Relaxed point defects in Na2Cu2ThTe4 (C2/m)

Each is one defect in a periodic cell, named by the atoms that it adds and removes. Nearby atoms may have rearranged, and its site needn't be the most stable one. Unless it was free, the lattice is the bulk crystal's, which may come from another functional.

One Cu vacancy (Cu15Na16Te32Th8), relaxed in r2SCAN:
71
Lattice="3.2159 8.64 -7.6077 3.2159 -8.64 -7.6077 -6.0918 0 -22.4776" pbc="T T T"
Na 0.88 0 -33.691
Te -1.779 -2.155 -32.045
Te -1.779 2.155 -32.045
Cu 2.014 0 -30.153
Cu 0.104 -2.153 -30.129
Th -2.872 0 -30.088
Cu 0.104 2.153 -30.129
Te -0.151 -4.324 -28.599
Te -0.145 0 -28.568
Te -0.151 4.324 -28.599
Na 1.325 -2.187 -26.741
Na 1.325 2.187 -26.741
Na -2.528 -4.338 -25.874
Na -2.528 4.338 -25.874
Na -2.652 0 -25.584
Te 2.828 0 -24.586
Te -5.055 -2.174 -24.472
Te -5.055 2.174 -24.472
Te -0.969 -6.521 -24.121
Te -0.982 -2.24 -24.136
Te -0.982 2.24 -24.136
Te -0.969 6.521 -24.121
Cu -1.193 -4.362 -22.585
Cu -3.178 -2.189 -22.582
Th 1.731 -2.17 -22.626
Cu -3.178 2.189 -22.582
Th 1.731 2.17 -22.626
Cu -1.193 4.362 -22.585
Th -6.055 0 -22.475
Te -3.336 0 -21.062
Te 0.682 -4.345 -20.664
Te 0.682 4.345 -20.664
Te 0.824 0 -20.609
Na -1.565 -2.099 -19.481
Na -1.565 2.099 -19.481
Na 2.09 -2.119 -18.427
Na 2.09 2.119 -18.427
Te -0.362 -4.314 -16.981
Te -0.363 0 -16.994
Te -0.362 4.314 -16.981
Te 3.701 0 -16.689
Cu 3.438 -2.17 -15.159
Cu 3.438 2.17 -15.159
Cu 1.54 -4.301 -15.097
Cu 1.539 0 -15.108
Cu 1.54 4.301 -15.097
Th -1.445 -2.148 -15.029
Th -1.445 2.148 -15.029
Te 1.299 -6.469 -13.561
Te 1.299 6.469 -13.561
Te 1.301 -2.15 -13.539
Te 1.301 2.15 -13.539
Te 5.342 -2.165 -13.263
Te 5.342 2.165 -13.263
Te -2.52 0 -13.049
Na 2.986 -4.311 -11.895
Na 3.027 0 -11.882
Na 2.986 4.311 -11.895
Na -1.273 -2.152 -10.726
Na -1.273 2.152 -10.726
Te 0.464 -4.317 -9.112
Te 0.47 0 -9.101
Te 0.464 4.317 -9.112
Th 3.206 -4.312 -7.621
Th 3.206 4.312 -7.621
Cu 0.239 -2.16 -7.548
Cu -1.68 0 -7.491
Cu 0.239 2.16 -7.548
Te 2.131 -2.158 -5.65
Te 2.131 2.158 -5.65
Na -0.251 0 -4.301
